Relaxed structures from a DFT study of H2S adsorbed on fluorinated wurtzite ZnO(0001), with 5.6 bridging F per nm²

They can include metastable forms and reference structures, such as a clean host or a free molecule. Learned potentials proposed many of the starting structures, and made any amorphous part.

A slab (F6H8O48SZn48), relaxed in r2SCAN+rVV10 with the first 54 atoms held:
111
Lattice="11.174 0 0 -5.587 9.677 0 0 0 28" pbc="T T F"
H 0.863 1.576 5
H 6.45 1.576 5
H 0.863 4.802 5
H 6.45 4.801 5
H 0.863 8.027 5
H 6.45 8.027 5
O 0.86 1.577 5.964
O 6.447 1.577 5.964
O 3.672 3.197 5.997
O 9.259 3.197 5.997
O 0.86 4.803 5.964
O 6.447 4.803 5.964
O -1.915 6.423 5.997
O 3.672 6.423 5.997
O 0.86 8.028 5.964
O 6.447 8.029 5.964
O -1.915 9.648 5.997
O 3.672 9.649 5.997
Zn 4.475 1.585 6.592
Zn 10.062 1.585 6.592
Zn 1.898 3.19 6.626
Zn 7.486 3.19 6.626
Zn -1.112 4.81 6.592
Zn 4.475 4.81 6.592
Zn -3.688 6.416 6.626
Zn 1.899 6.416 6.626
Zn -1.112 8.036 6.592
Zn 4.475 8.036 6.592
Zn -3.688 9.642 6.626
Zn 1.898 9.642 6.626
O 4.606 1.587 8.586
O 10.193 1.587 8.586
O 1.752 3.179 8.559
O 7.339 3.179 8.559
O -0.981 4.812 8.586
O 4.606 4.812 8.586
O 1.752 6.405 8.559
O 7.339 6.405 8.559
O -0.981 8.038 8.586
O 4.606 8.038 8.586
O -3.836 9.63 8.559
O 1.752 9.63 8.559
Zn 3.638 3.2 9.166
Zn 9.225 3.2 9.166
Zn -1.949 6.425 9.166
Zn 3.638 6.425 9.166
Zn -1.949 9.651 9.166
Zn 3.638 9.651 9.166
Zn 0.864 1.565 9.272
Zn 6.451 1.565 9.272
Zn 0.864 4.791 9.272
Zn 6.451 4.79 9.272
Zn 0.864 8.016 9.272
Zn 6.451 8.016 9.272
O 3.584 3.191 11.123
O 9.173 3.202 11.138
O -1.996 6.407 11.136
O 3.586 6.419 11.121
O -2.002 9.645 11.128
O 3.585 9.64 11.129
O 0.875 1.564 11.226
O 6.477 1.581 11.233
O 0.883 4.801 11.223
O 6.475 4.799 11.234
O 0.878 8.037 11.224
O 6.475 8.019 11.232
Zn 4.559 1.582 11.677
Zn 10.136 1.581 11.683
Zn -1.02 4.804 11.722
Zn 4.555 4.807 11.674
Zn -1.034 8.029 11.683
Zn 4.558 8.027 11.684
Zn 1.773 3.183 11.934
Zn 1.778 6.42 11.934
Zn -3.806 9.636 11.948
Zn 7.372 3.19 11.968
Zn 7.374 6.41 11.96
Zn 1.782 9.64 11.952
O 4.534 1.59 13.607
O 10.099 1.571 13.615
O 4.525 4.803 13.601
O -1.066 8.034 13.613
O 4.534 8.013 13.615
O -1.002 4.797 13.661
O 1.783 3.157 13.92
O 1.795 6.45 13.915
O 7.389 3.194 13.989
O 7.4 6.409 13.973
O -3.785 9.633 13.954
O 1.8 9.645 13.958
Zn 3.688 3.197 14.272
Zn 9.32 3.194 14.318
Zn -1.85 6.409 14.31
Zn 3.695 6.407 14.302
Zn 3.715 9.626 14.296
Zn -1.871 9.653 14.291
Zn 0.68 1.562 14.515
Zn 6.272 1.578 14.534
Zn 6.263 4.806 14.534
Zn 0.686 8.035 14.524
Zn 6.279 8.019 14.53
Zn 0.772 4.811 14.595
F 5.293 0 15.631
F 5.272 6.379 15.646
F 5.302 9.616 15.63
F -0.279 3.128 15.677
F 5.23 3.217 15.664
F -0.278 6.463 15.658
H 3.461 4.072 16.809
S 2.368 4.865 16.911
H 1.527 3.836 17.136

A slab (F6H8O48SZn48), relaxed in r2SCAN+rVV10 with the first 54 atoms held:
111
Lattice="11.174 0 0 -5.587 9.677 0 0 0 28" pbc="T T F"
H 0.863 1.576 5
H 6.45 1.576 5
H 0.863 4.802 5
H 6.45 4.801 5
H 0.863 8.027 5
H 6.45 8.027 5
O 0.86 1.577 5.964
O 6.447 1.577 5.964
O 3.672 3.197 5.997
O 9.259 3.197 5.997
O 0.86 4.803 5.964
O 6.447 4.803 5.964
O -1.915 6.423 5.997
O 3.672 6.423 5.997
O 0.86 8.028 5.964
O 6.447 8.029 5.964
O -1.915 9.648 5.997
O 3.672 9.649 5.997
Zn 4.475 1.585 6.592
Zn 10.062 1.585 6.592
Zn 1.898 3.19 6.626
Zn 7.486 3.19 6.626
Zn -1.112 4.81 6.592
Zn 4.475 4.81 6.592
Zn -3.688 6.416 6.626
Zn 1.899 6.416 6.626
Zn -1.112 8.036 6.592
Zn 4.475 8.036 6.592
Zn -3.688 9.642 6.626
Zn 1.898 9.642 6.626
O 4.606 1.587 8.586
O 10.193 1.587 8.586
O 1.752 3.179 8.559
O 7.339 3.179 8.559
O -0.981 4.812 8.586
O 4.606 4.812 8.586
O 1.752 6.405 8.559
O 7.339 6.405 8.559
O -0.981 8.038 8.586
O 4.606 8.038 8.586
O -3.836 9.63 8.559
O 1.752 9.63 8.559
Zn 3.638 3.2 9.166
Zn 9.225 3.2 9.166
Zn -1.949 6.425 9.166
Zn 3.638 6.425 9.166
Zn -1.949 9.651 9.166
Zn 3.638 9.651 9.166
Zn 0.864 1.565 9.272
Zn 6.451 1.565 9.272
Zn 0.864 4.791 9.272
Zn 6.451 4.79 9.272
Zn 0.864 8.016 9.272
Zn 6.451 8.016 9.272
O 3.606 3.16 11.145
O 9.168 3.21 11.129
O -1.982 6.449 11.144
O 3.584 6.4 11.129
O -1.998 9.643 11.129
O 3.607 9.643 11.117
O 0.872 1.601 11.215
O 6.457 1.587 11.232
O 0.89 4.794 11.232
O 6.479 4.808 11.232
O 0.873 8.015 11.231
O 6.46 8.001 11.215
Zn 10.137 1.593 11.678
Zn -1.026 4.82 11.683
Zn 4.563 4.79 11.682
Zn 4.552 8.018 11.682
Zn 4.558 1.548 11.765
Zn -1.027 8.059 11.761
Zn 1.782 6.409 11.948
Zn -3.829 9.639 11.872
Zn 1.79 9.64 11.892
Zn 1.797 3.187 11.955
Zn 7.367 3.192 11.952
Zn 7.385 6.416 11.957
O 10.09 1.608 13.606
O -1.047 4.844 13.616
O 4.544 4.758 13.615
O 4.51 8 13.611
O 4.551 1.463 13.718
O -1.028 8.132 13.712
O -3.915 9.645 13.826
O 1.838 9.643 13.854
O 1.831 3.177 13.962
O 7.39 3.203 13.965
O 1.81 6.4 13.958
O 7.418 6.431 13.963
Zn 3.751 3.136 14.313
Zn 9.307 3.23 14.292
Zn 3.725 6.375 14.29
Zn -1.837 6.468 14.321
Zn 3.73 9.642 14.275
Zn -2.065 9.633 14.407
Zn 0.67 1.584 14.495
Zn 6.351 1.553 14.542
Zn 0.702 4.799 14.538
Zn 6.291 4.809 14.539
Zn 0.774 8.046 14.533
Zn 6.264 8.025 14.511
F -0.272 3.22 15.62
F 5.314 6.378 15.621
F 5.291 9.646 15.619
F 5.301 3.145 15.661
F -0.272 6.448 15.654
F 0.507 9.627 15.998
H -0.712 9.551 16.557
S -2.171 9.445 16.78
H 3.269 1.083 17.023

A slab (F6H8O48SZn48), relaxed in r2SCAN+rVV10 with the first 54 atoms held:
111
Lattice="11.174 0 0 -5.587 9.677 0 0 0 28" pbc="T T F"
H 0.863 1.576 5
H 6.45 1.576 5
H 0.863 4.802 5
H 6.45 4.801 5
H 0.863 8.027 5
H 6.45 8.027 5
O 0.86 1.577 5.964
O 6.447 1.577 5.964
O 3.672 3.197 5.997
O 9.259 3.197 5.997
O 0.86 4.803 5.964
O 6.447 4.803 5.964
O -1.915 6.423 5.997
O 3.672 6.423 5.997
O 0.86 8.028 5.964
O 6.447 8.029 5.964
O -1.915 9.648 5.997
O 3.672 9.649 5.997
Zn 4.475 1.585 6.592
Zn 10.062 1.585 6.592
Zn 1.898 3.19 6.626
Zn 7.486 3.19 6.626
Zn -1.112 4.81 6.592
Zn 4.475 4.81 6.592
Zn -3.688 6.416 6.626
Zn 1.899 6.416 6.626
Zn -1.112 8.036 6.592
Zn 4.475 8.036 6.592
Zn -3.688 9.642 6.626
Zn 1.898 9.642 6.626
O 4.606 1.587 8.586
O 10.193 1.587 8.586
O 1.752 3.179 8.559
O 7.339 3.179 8.559
O -0.981 4.812 8.586
O 4.606 4.812 8.586
O 1.752 6.405 8.559
O 7.339 6.405 8.559
O -0.981 8.038 8.586
O 4.606 8.038 8.586
O -3.836 9.63 8.559
O 1.752 9.63 8.559
Zn 3.638 3.2 9.166
Zn 9.225 3.2 9.166
Zn -1.949 6.425 9.166
Zn 3.638 6.425 9.166
Zn -1.949 9.651 9.166
Zn 3.638 9.651 9.166
Zn 0.864 1.565 9.272
Zn 6.451 1.565 9.272
Zn 0.864 4.791 9.272
Zn 6.451 4.79 9.272
Zn 0.864 8.016 9.272
Zn 6.451 8.016 9.272
O 3.581 3.195 11.123
O 9.177 3.179 11.139
O -2.004 6.421 11.126
O 3.583 6.417 11.126
O -2.006 9.643 11.123
O 3.59 9.659 11.139
O 0.881 1.575 11.223
O 6.478 1.575 11.233
O 0.876 4.81 11.225
O 6.478 4.793 11.232
O 0.891 8.034 11.232
O 6.463 8.018 11.225
Zn 4.557 1.581 11.661
Zn 10.157 1.581 11.738
Zn -1.037 4.804 11.68
Zn 4.559 4.806 11.671
Zn -1.028 8.033 11.671
Zn 4.55 8.034 11.68
Zn 1.769 3.19 11.939
Zn 1.78 6.414 11.95
Zn 7.367 6.414 11.95
Zn -3.817 9.637 11.94
Zn 7.375 3.185 11.965
Zn 1.788 9.643 11.964
O 4.537 1.579 13.59
O -1.074 4.814 13.609
O 4.539 4.795 13.601
O -1.048 8.04 13.601
O 4.513 8.022 13.609
O 10.184 1.58 13.68
O 1.791 3.22 13.924
O -3.796 9.61 13.925
O 7.394 3.185 13.984
O 1.799 6.418 13.957
O 7.387 6.413 13.957
O 1.807 9.646 13.983
Zn 3.698 3.185 14.258
Zn 9.323 3.19 14.316
Zn -1.873 6.433 14.291
Zn 3.713 6.403 14.289
Zn 3.736 9.646 14.314
Zn -1.889 9.651 14.255
Zn 6.265 1.577 14.534
Zn 0.679 4.814 14.52
Zn 6.276 4.801 14.529
Zn 0.689 8.032 14.53
Zn 6.266 8.018 14.521
Zn 0.776 1.577 14.652
F 5.291 6.379 15.629
F -0.298 6.457 15.63
F 5.234 3.165 15.652
F -0.285 3.281 15.669
F 5.302 9.556 15.668
F -0.349 9.673 15.652
H 3.207 0.637 16.811
H 3.165 2.551 16.835
S 2.238 1.573 16.917

A slab (F6H8O48SZn48), relaxed in r2SCAN+rVV10 with the first 54 atoms held:
111
Lattice="11.174 0 0 -5.587 9.677 0 0 0 28" pbc="T T F"
H 0.863 1.576 5
H 6.45 1.576 5
H 0.863 4.802 5
H 6.45 4.801 5
H 0.863 8.027 5
H 6.45 8.027 5
O 0.86 1.577 5.964
O 6.447 1.577 5.964
O 3.672 3.197 5.997
O 9.259 3.197 5.997
O 0.86 4.803 5.964
O 6.447 4.803 5.964
O -1.915 6.423 5.997
O 3.672 6.423 5.997
O 0.86 8.028 5.964
O 6.447 8.029 5.964
O -1.915 9.648 5.997
O 3.672 9.649 5.997
Zn 4.475 1.585 6.592
Zn 10.062 1.585 6.592
Zn 1.898 3.19 6.626
Zn 7.486 3.19 6.626
Zn -1.112 4.81 6.592
Zn 4.475 4.81 6.592
Zn -3.688 6.416 6.626
Zn 1.899 6.416 6.626
Zn -1.112 8.036 6.592
Zn 4.475 8.036 6.592
Zn -3.688 9.642 6.626
Zn 1.898 9.642 6.626
O 4.606 1.587 8.586
O 10.193 1.587 8.586
O 1.752 3.179 8.559
O 7.339 3.179 8.559
O -0.981 4.812 8.586
O 4.606 4.812 8.586
O 1.752 6.405 8.559
O 7.339 6.405 8.559
O -0.981 8.038 8.586
O 4.606 8.038 8.586
O -3.836 9.63 8.559
O 1.752 9.63 8.559
Zn 3.638 3.2 9.166
Zn 9.225 3.2 9.166
Zn -1.949 6.425 9.166
Zn 3.638 6.425 9.166
Zn -1.949 9.651 9.166
Zn 3.638 9.651 9.166
Zn 0.864 1.565 9.272
Zn 6.451 1.565 9.272
Zn 0.864 4.791 9.272
Zn 6.451 4.79 9.272
Zn 0.864 8.016 9.272
Zn 6.451 8.016 9.272
O 3.589 3.184 11.117
O 9.211 3.228 11.139
O 3.589 6.428 11.118
O -1.962 9.634 11.142
O 3.628 9.661 11.144
O 0.872 1.527 11.23
O 6.439 1.599 11.217
O 6.441 4.801 11.197
O -1.961 6.374 11.157
O 6.439 8.002 11.22
O 0.88 8.074 11.227
O 0.898 4.8 11.25
Zn 10.139 1.615 11.741
Zn 4.538 4.805 11.707
Zn -1.027 8.006 11.713
Zn 4.542 1.601 11.762
Zn -0.989 4.786 11.836
Zn 4.539 8.015 11.762
Zn 7.396 0.023 11.887
Zn 1.795 3.144 11.898
Zn 7.378 3.21 11.889
Zn 7.363 6.39 11.889
Zn 1.794 6.456 11.9
Zn -3.781 9.582 11.888
O 4.497 4.805 13.613
O 4.454 1.624 13.702
O 10.129 1.692 13.693
O -1.03 7.946 13.672
O 4.448 7.997 13.699
O 7.369 3.244 13.829
O -0.867 4.777 13.826
O 7.438 0.136 13.883
O 1.741 3.013 13.881
O 7.366 6.37 13.855
O 1.734 6.588 13.885
O -3.735 9.471 13.884
Zn 9.34 0.017 14.302
Zn 0.776 1.375 14.326
Zn -1.931 6.35 14.273
Zn 0.785 8.235 14.339
Zn -1.835 9.608 14.303
Zn 1.025 4.799 14.366
Zn 6.273 1.688 14.491
Zn 9.214 3.224 14.511
Zn 3.654 3.275 14.497
Zn 6.265 4.799 14.483
Zn 3.651 6.337 14.493
Zn 6.258 7.931 14.518
F 10.984 0.017 15.591
F 2.636 4.796 15.634
F -0.2 9.583 15.59
F 5.429 3.2 15.669
F 5.399 6.41 15.655
F -1.76 6.269 16.303
H -1.884 5.256 16.573
S 9.126 3.498 16.789
H 7.781 3.503 16.867

A slab (F6H6O48Zn48), relaxed in r2SCAN+rVV10 with the first 54 atoms held:
108
Lattice="11.174 0 0 -5.587 9.677 0 0 0 28" pbc="T T F"
H 0.863 1.576 5
H 6.45 1.576 5
H 0.863 4.802 5
H 6.45 4.801 5
H 0.863 8.027 5
H 6.45 8.027 5
O 0.86 1.577 5.964
O 6.447 1.577 5.964
O 3.672 3.197 5.997
O 9.259 3.197 5.997
O 0.86 4.803 5.964
O 6.447 4.803 5.964
O -1.915 6.423 5.997
O 3.672 6.423 5.997
O 0.86 8.028 5.964
O 6.447 8.029 5.964
O -1.915 9.648 5.997
O 3.672 9.649 5.997
Zn 4.475 1.585 6.592
Zn 10.062 1.585 6.592
Zn 1.898 3.19 6.626
Zn 7.486 3.19 6.626
Zn -1.112 4.81 6.592
Zn 4.475 4.81 6.592
Zn -3.688 6.416 6.626
Zn 1.899 6.416 6.626
Zn -1.112 8.036 6.592
Zn 4.475 8.036 6.592
Zn -3.688 9.642 6.626
Zn 1.898 9.642 6.626
O 4.606 1.587 8.586
O 10.193 1.587 8.586
O 1.752 3.179 8.559
O 7.339 3.179 8.559
O -0.981 4.812 8.586
O 4.606 4.812 8.586
O 1.752 6.405 8.559
O 7.339 6.405 8.559
O -0.981 8.038 8.586
O 4.606 8.038 8.586
O -3.836 9.63 8.559
O 1.752 9.63 8.559
Zn 3.638 3.2 9.166
Zn 9.225 3.2 9.166
Zn -1.949 6.425 9.166
Zn 3.638 6.425 9.166
Zn -1.949 9.651 9.166
Zn 3.638 9.651 9.166
Zn 0.864 1.565 9.272
Zn 6.451 1.565 9.272
Zn 0.864 4.791 9.272
Zn 6.451 4.79 9.272
Zn 0.864 8.016 9.272
Zn 6.451 8.016 9.272
O 3.568 3.202 11.124
O -1.961 6.395 11.143
O 3.61 6.43 11.108
O 3.597 9.633 11.146
O -1.98 9.657 11.13
O 0.887 1.548 11.234
O 6.427 1.564 11.227
O 9.192 3.212 11.166
O 0.91 4.803 11.229
O 6.455 4.82 11.207
O 6.46 7.987 11.232
O 0.884 8.071 11.207
Zn 10.152 1.562 11.672
Zn -0.969 4.82 11.75
Zn 4.538 4.81 11.713
Zn -1.018 8.038 11.682
Zn 4.52 1.615 11.764
Zn 4.551 8.009 11.765
Zn 7.309 3.192 11.857
Zn 7.399 6.391 11.948
Zn 1.807 6.458 11.886
Zn -3.788 9.589 11.895
Zn 1.783 3.176 11.972
Zn 1.785 9.66 11.966
O 10.129 1.61 13.64
O 4.548 4.817 13.616
O -1.042 8.036 13.607
O 4.415 1.676 13.698
O -0.885 4.744 13.743
O 4.522 8 13.704
O 7.332 3.198 13.849
O 1.817 6.604 13.819
O 7.499 6.337 13.934
O -3.762 9.492 13.897
O 7.404 0.068 13.962
O 1.68 3.093 13.956
Zn 9.204 3.221 13.969
Zn -1.768 6.395 14.33
Zn -1.856 9.65 14.284
Zn 3.729 9.643 14.332
Zn 0.772 1.412 14.36
Zn 6.216 1.629 14.546
Zn 3.625 3.327 14.51
Zn 6.284 4.8 14.529
Zn 3.683 6.352 14.471
Zn 6.321 7.913 14.504
Zn 0.718 8.11 14.51
Zn 0.969 4.957 14.551
F 10.932 0.116 15.626
F -0.197 6.453 15.643
F -0.281 9.651 15.623
F 5.425 3.207 15.67
F 2.709 4.86 15.664
F 5.469 6.429 15.659
